Relaxed crystal structures

Ge5Se4S (R-3m), relaxed in r2SCAN+rVV10:
{"group": "R-3m", "cell": {"a": 3.924, "c": 48.026}, "sites": [["Ge", "3a", 0, 0, 0], ["Ge", "6c", 0, 0, 0.1978], ["Ge", "6c", 0, 0, 0.4011], ["Se", "6c", 0, 0, 0.1016], ["Se", "6c", 0, 0, 0.2995], ["S", "3b", 0, 0, 0.5]]}

Ge5Se4S (R-3m), relaxed in r2SCAN+rVV10:
{"group": "R-3m", "cell": {"a": 3.728, "c": 115.624}, "sites": [["Ge", "6c", 0, 0, 0.6752], ["Ge", "6c", 0, 0, 0.7237], ["Ge", "6c", 0, 0, 0.0738], ["Ge", "6c", 0, 0, 0.1246], ["Ge", "6c", 0, 0, 0.4746], ["S", "6c", 0, 0, 0.0188], ["Se", "6c", 0, 0, 0.3788], ["Se", "6c", 0, 0, 0.4188], ["Se", "6c", 0, 0, 0.7796], ["Se", "6c", 0, 0, 0.8196]]}

Ge5Se4S (Pnma), relaxed in r2SCAN+rVV10:
{"group": "Pnma", "cell": {"a": 10.9, "b": 18.79, "c": 4.525}, "sites": [["Ge", "4c", 0.1247, 0.25, 0.1045], ["Ge", "8d", 0.1228, 0.0489, 0.1159], ["Ge", "8d", 0.1267, 0.8455, 0.1266], ["S", "4c", 0.8423, 0.25, 0.5189], ["Se", "8d", 0.8514, 0.0515, 0.5071], ["Se", "8d", 0.8548, 0.8493, 0.5128]]}

Ge5Se4S (C2/m), relaxed in r2SCAN+rVV10:
{"group": "C2/m", "cell": {"a": 6.452, "b": 18.643, "c": 8.05, "beta": 105.73}, "sites": [["Ge", "4i", 0.3695, 0, 0.1258], ["Ge", "8j", 0.3772, 0.2001, 0.1261], ["Ge", "8j", 0.377, 0.4021, 0.1251], ["S", "4i", 0.0936, 0, 0.2792], ["Se", "8j", 0.1011, 0.1991, 0.2987], ["Se", "8j", 0.101, 0.4011, 0.2996]]}

Ge5Se4S (Cm), relaxed in r2SCAN+rVV10:
{"group": "Cm", "cell": {"a": 6.731, "b": 19.368, "c": 4.124, "beta": 123.02}, "sites": [["Ge", "2a", 0.008, 0, 0], ["Ge", "4b", -0.0044, 0.1996, -0.0037], ["Ge", "4b", 0.9878, 0.4029, -0.0072], ["S", "2a", 0.4431, 0, 0.3516], ["Se", "4b", 0.4588, 0.1979, 0.3829], ["Se", "4b", 0.4639, 0.4001, 0.3921]]}

Ge5Se4S (Cmcm), relaxed in r2SCAN+rVV10:
{"group": "Cmcm", "cell": {"a": 17.882, "b": 13.888, "c": 4.162}, "sites": [["Ge", "8g", 0.0965, 0.0488, 0.25], ["Ge", "8g", 0.2989, 0.0488, 0.25], ["Ge", "4c", 0.5, 0.0486, 0.25], ["S", "4c", 0, 0.1526, 0.25], ["Se", "8g", 0.1975, 0.16, 0.25], ["Se", "8g", 0.3995, 0.1605, 0.25]]}

Ge5Se4S (Cmc21), relaxed in r2SCAN+rVV10:
{"group": "Cmc2_1", "cell": {"a": 18.618, "b": 6.448, "c": 15.52}, "sites": [["Ge", "4a", 0, 0.6588, 0.313], ["Ge", "8b", 0.2002, 0.6661, 0.3132], ["Ge", "8b", 0.4022, 0.6664, 0.313], ["Ge", "4a", 0, 0.004, 0.1871], ["Ge", "8b", 0.2002, 0.9966, 0.1869], ["Ge", "8b", 0.4022, 0.9965, 0.1873], ["S", "4a", 0, 0.3317, 0.3901], ["S", "4a", 0, 0.332, 0.1102], ["Se", "8b", 0.1991, 0.3318, 0.3997], ["Se", "8b", 0.401, 0.3307, 0.4001], ["Se", "8b", 0.1991, 0.3311, 0.1006], ["Se", "8b", 0.4011, 0.3316, 0.1002]]}

Ge5Se4S (Pnma), relaxed in r2SCAN+rVV10:
{"group": "Pnma", "cell": {"a": 10.632, "b": 18.699, "c": 4.597}, "sites": [["Ge", "4c", 0.3659, 0.25, 0.1174], ["Ge", "8d", 0.4428, 0.0487, 0.1912], ["Ge", "8d", 0.44, 0.8436, 0.2226], ["S", "4c", 0.3631, 0.75, 0.5432], ["Se", "8d", 0.3472, 0.1505, 0.4927], ["Se", "8d", 0.3544, 0.5504, 0.5111]]}

Ge5Se4S (Cc), relaxed in r2SCAN+rVV10:
{"group": "Cc", "cell": {"a": 18.615, "b": 6.449, "c": 15.52, "beta": 90.16}, "sites": [["Ge", "4a", 0, 0.661, 0.313], ["Ge", "4a", 0.2002, 0.6686, 0.3134], ["Ge", "4a", 0.4021, 0.67, 0.3131], ["Ge", "4a", 0.5977, 0.6692, 0.3124], ["Ge", "4a", 0.7997, 0.6685, 0.314], ["Ge", "4a", 0.3995, 0.0072, 0.1877], ["Ge", "4a", 0.5999, 0.9998, 0.1867], ["Ge", "4a", 0.8019, 0.9988, 0.1881], ["Ge", "4a", 0.9974, 0.9987, 0.1871], ["Ge", "4a", 0.1993, 0.9992, 0.1871], ["S", "4a", 0.0002, 0.3338, 0.3901], ["S", "4a", 0.3993, 0.3343, 0.1103], ["Se", "4a", 0.1985, 0.3341, 0.3999], ["Se", "4a", 0.4011, 0.3349, 0.4001], ["Se", "4a", 0.5994, 0.3331, 0.3998], ["Se", "4a", 0.8014, 0.3346, 0.4004], ["Se", "4a", 0.5982, 0.3329, 0.1002], ["Se", "4a", 0.8001, 0.3346, 0.1009], ["Se", "4a", 0.9985, 0.3352, 0.1005], ["Se", "4a", 0.201, 0.3336, 0.1009]]}

Ge5Se4S (C2/m), relaxed in HSE06+D3:
{"group": "C2/m", "cell": {"a": 6.383, "b": 18.411, "c": 7.861, "beta": 105.77}, "sites": [["Ge", "4i", 0.714, 0, 0.127], ["Ge", "8j", 0.7073, 0.2001, 0.1266], ["Ge", "8j", 0.7069, 0.4021, 0.127], ["S", "4i", 0.094, 0, 0.2844], ["Se", "8j", 0.1006, 0.1991, 0.303], ["Se", "8j", 0.1018, 0.4009, 0.3042]]}

Ge5Se4S (Pnma), relaxed in HSE06+D3:
{"group": "Pnma", "cell": {"a": 10.842, "b": 18.805, "c": 4.504}, "sites": [["Ge", "4c", 0.1249, 0.25, 0.111], ["Ge", "8d", 0.1224, 0.0492, 0.1193], ["Ge", "8d", 0.1251, 0.8456, 0.1307], ["S", "4c", 0.8435, 0.25, 0.5134], ["Se", "8d", 0.852, 0.0514, 0.5026], ["Se", "8d", 0.8543, 0.8495, 0.5074]]}

Ge5Se4S (Cmcm), relaxed in HSE06+D3:
{"group": "Cmcm", "cell": {"a": 17.797, "b": 13.586, "c": 4.097}, "sites": [["Ge", "8g", 0.0965, 0.0498, 0.25], ["Ge", "8g", 0.2991, 0.0496, 0.25], ["Ge", "4c", 0.5, 0.0495, 0.25], ["S", "4c", 0, 0.1552, 0.25], ["Se", "8g", 0.1977, 0.1624, 0.25], ["Se", "8g", 0.3996, 0.1632, 0.25]]}

Ge5Se4S (Pnma), relaxed in r2SCAN+rVV10:
{"group": "Pnma", "cell": {"a": 8.475, "b": 3.762, "c": 28.995}, "sites": [["Ge", "4c", 0.0037, 0.25, 0.199], ["Ge", "4c", 0.1247, 0.25, 0.1053], ["Ge", "4c", 0.1285, 0.25, 0.5048], ["Ge", "4c", 0.1397, 0.25, 0.9076], ["Ge", "4c", 0.2364, 0.25, 0.7058], ["Se", "4c", 0.1589, 0.25, 0.4185], ["Se", "4c", 0.1865, 0.25, 0.8212], ["Se", "4c", 0.1731, 0.25, 0.0197], ["Se", "4c", 0.4659, 0.25, 0.2151], ["S", "4c", 0.2024, 0.25, 0.6241]]}
